Relaxed structures from a DFT study of one He atom on free-standing monolayer 1H-WS2 with one S vacancy in the upper face

They can include metastable forms, forms that only their symmetry keeps from distorting, and reference structures, such as a clean host or a free molecule. Many lattices were held, and may come from another functional. Learned potentials proposed many of the starting structures, and made any amorphous part.

A sheet (1 He, 53 S and 27 W atoms), relaxed in r2SCAN+rVV10:
81
Lattice="14.2861 8.2481 0 -14.2861 8.2481 0 0 0 17" pbc="T T F"
S 0 0 4.354
S -1.599 2.73 4.454
S 1.599 2.73 4.454
S -4.765 2.751 4.502
S 4.765 2.751 4.503
S -9.523 5.498 4.492
S -6.349 5.5 4.511
S -3.177 5.494 4.506
S 0 5.5 4.492
S 3.177 5.494 4.507
S 6.349 5.5 4.512
S 9.523 5.498 4.492
S -4.762 8.248 4.517
S -1.589 8.248 4.512
S 1.589 8.248 4.512
S 4.762 8.248 4.517
S -11.122 8.268 4.454
S -7.94 8.252 4.506
S 7.94 8.252 4.506
S 11.122 8.268 4.454
S -6.348 10.996 4.512
S -3.169 10.998 4.507
S 0 10.994 4.502
S 3.17 10.998 4.506
S 6.348 10.996 4.511
S -1.565 13.746 4.454
S 1.565 13.746 4.454
W -1.516 0.875 5.964
W 1.516 0.875 5.964
W 0 3.63 6.017
W -11.143 6.433 6.017
W 11.143 6.433 6.017
W 0 14.746 5.964
W -3.165 3.646 6.053
W 3.165 3.646 6.053
W -6.348 3.665 6.068
W 6.348 3.665 6.068
W -7.947 6.419 6.062
W -4.76 6.41 6.073
W -1.586 6.405 6.063
W 1.586 6.405 6.063
W 4.76 6.41 6.073
W 7.947 6.419 6.062
W -9.546 9.166 6.053
W -6.355 9.165 6.073
W -3.172 9.169 6.073
W 0 9.166 6.068
W 3.172 9.169 6.073
W 6.355 9.165 6.072
W 9.546 9.166 6.053
W -4.754 11.92 6.062
W -1.575 11.932 6.053
W 1.575 11.932 6.053
W 4.754 11.921 6.062
S -4.748 2.741 7.62
S -1.539 2.664 7.57
S 1.538 2.663 7.57
S 4.748 2.741 7.62
S -9.562 5.52 7.603
S -6.357 5.5 7.626
S -3.163 5.476 7.622
S 0 5.456 7.603
S 3.163 5.476 7.623
S 6.357 5.5 7.626
S 9.562 5.52 7.603
S -11.211 8.248 7.57
S -7.962 8.249 7.622
S -4.762 8.248 7.631
S -1.584 8.241 7.627
S 1.584 8.241 7.627
S 4.762 8.248 7.631
S 7.962 8.249 7.622
S 11.211 8.249 7.57
S -6.345 11.004 7.626
S -3.161 11.019 7.622
S 0 11.014 7.62
S 3.161 11.019 7.622
S 6.345 11.004 7.626
S -1.537 13.833 7.57
S 1.538 13.833 7.57
He -0.212 0.31 12.646

A sheet (1 He, 53 S and 27 W atoms), relaxed in r2SCAN+rVV10:
81
Lattice="14.2861 8.2481 0 -14.2861 8.2481 0 0 0 17" pbc="T T F"
S 0 0 5.716
S -1.599 2.731 5.817
S 1.599 2.731 5.817
S -11.122 8.268 5.817
S 11.122 8.268 5.816
S -1.565 13.746 5.817
S 1.565 13.747 5.817
S -4.764 2.751 5.865
S 4.765 2.751 5.865
S -9.523 5.498 5.855
S -6.349 5.5 5.875
S -3.177 5.494 5.87
S 0 5.5 5.855
S 3.177 5.494 5.87
S 6.349 5.5 5.875
S 9.523 5.498 5.855
S -4.762 8.248 5.88
S -1.589 8.248 5.875
S 1.589 8.248 5.875
S 4.762 8.248 5.88
S -7.94 8.253 5.87
S 7.94 8.253 5.87
S -6.348 10.996 5.875
S -3.169 10.998 5.87
S 0 10.995 5.865
S 3.169 10.998 5.87
S 6.348 10.997 5.875
W -1.515 0.875 7.327
W 1.516 0.875 7.327
W 0 14.746 7.327
W -3.165 3.646 7.416
W 0 3.631 7.381
W 3.165 3.646 7.417
W -6.348 3.665 7.432
W 6.348 3.665 7.431
W -11.142 6.433 7.381
W -7.946 6.419 7.426
W -4.759 6.41 7.436
W -1.586 6.405 7.426
W 1.586 6.405 7.426
W 4.76 6.41 7.436
W 7.947 6.419 7.426
W 11.142 6.433 7.38
W -9.546 9.166 7.417
W -6.355 9.165 7.436
W -3.171 9.169 7.436
W 0 9.167 7.432
W 3.172 9.169 7.436
W 6.355 9.165 7.436
W 9.546 9.166 7.416
W -4.754 11.921 7.426
W -1.575 11.932 7.416
W 1.575 11.933 7.417
W 4.754 11.921 7.426
S -1.537 2.663 8.934
S 1.538 2.663 8.934
S -11.211 8.248 8.934
S 11.212 8.248 8.933
S -1.537 13.833 8.933
S 1.537 13.834 8.934
S -4.747 2.741 8.983
S 4.748 2.741 8.984
S -9.561 5.521 8.967
S -6.357 5.5 8.99
S -3.163 5.476 8.986
S 0 5.455 8.967
S 3.164 5.476 8.986
S 6.357 5.5 8.99
S 9.562 5.521 8.967
S -7.962 8.25 8.986
S -4.762 8.248 8.995
S -1.584 8.241 8.99
S 1.584 8.241 8.99
S 4.762 8.248 8.995
S 7.963 8.25 8.986
S -6.345 11.004 8.99
S -3.16 11.019 8.986
S 0 11.015 8.984
S 3.161 11.019 8.986
S 6.345 11.004 8.99
He 14.205 8.272 11.284

A sheet (1 He, 53 S and 27 W atoms), relaxed in r2SCAN+rVV10:
81
Lattice="14.2861 8.2481 0 -14.2861 8.2481 0 0 0 17" pbc="T T F"
He -0.04 2.626 5.265
S -0.001 0 8.457
S -1.601 2.729 8.557
S 1.599 2.73 8.557
S -4.766 2.75 8.606
S 4.764 2.75 8.606
S -9.525 5.498 8.596
S -6.35 5.5 8.614
S -3.178 5.493 8.609
S -0.001 5.499 8.595
S 3.176 5.493 8.61
S 6.348 5.5 8.615
S 9.523 5.498 8.595
S -4.763 8.248 8.62
S -1.589 8.247 8.615
S 1.588 8.247 8.615
S 4.761 8.248 8.621
S -11.123 8.268 8.557
S -7.941 8.252 8.61
S 7.939 8.252 8.61
S 11.121 8.268 8.557
S -6.349 10.996 8.615
S -3.17 10.998 8.61
S -0.001 10.994 8.606
S 3.168 10.998 8.61
S 6.347 10.996 8.615
S -1.565 13.746 8.558
S 1.564 13.746 8.558
W -1.517 0.875 10.068
W 1.515 0.875 10.068
W -0.001 3.629 10.12
W -11.144 6.433 10.121
W 11.142 6.433 10.121
W -0.001 14.746 10.068
W -3.166 3.646 10.157
W 3.164 3.646 10.157
W -6.349 3.665 10.171
W 6.347 3.665 10.172
W -7.947 6.419 10.166
W -4.761 6.41 10.176
W -1.587 6.404 10.166
W 1.585 6.404 10.166
W 4.759 6.41 10.176
W 7.946 6.419 10.166
W -9.547 9.165 10.157
W -6.355 9.165 10.176
W -3.172 9.169 10.176
W -0.001 9.166 10.172
W 3.171 9.169 10.176
W 6.354 9.165 10.176
W 9.545 9.165 10.157
W -4.754 11.92 10.166
W -1.576 11.932 10.157
W 1.575 11.932 10.157
W 4.753 11.92 10.166
S -4.749 2.741 11.724
S -1.539 2.663 11.674
S 1.537 2.663 11.674
S 4.747 2.741 11.724
S -9.562 5.52 11.707
S -6.358 5.499 11.73
S -3.164 5.476 11.726
S -0.001 5.455 11.706
S 3.162 5.476 11.727
S 6.357 5.499 11.731
S 9.561 5.52 11.707
S -11.212 8.248 11.675
S -7.963 8.249 11.726
S -4.763 8.247 11.735
S -1.585 8.24 11.73
S 1.583 8.24 11.73
S 4.761 8.248 11.735
S 7.961 8.249 11.727
S 11.21 8.248 11.674
S -6.345 11.003 11.73
S -3.162 11.018 11.727
S -0.001 11.013 11.724
S 3.16 11.018 11.726
S 6.344 11.004 11.73
S -1.538 13.832 11.675
S 1.537 13.833 11.675
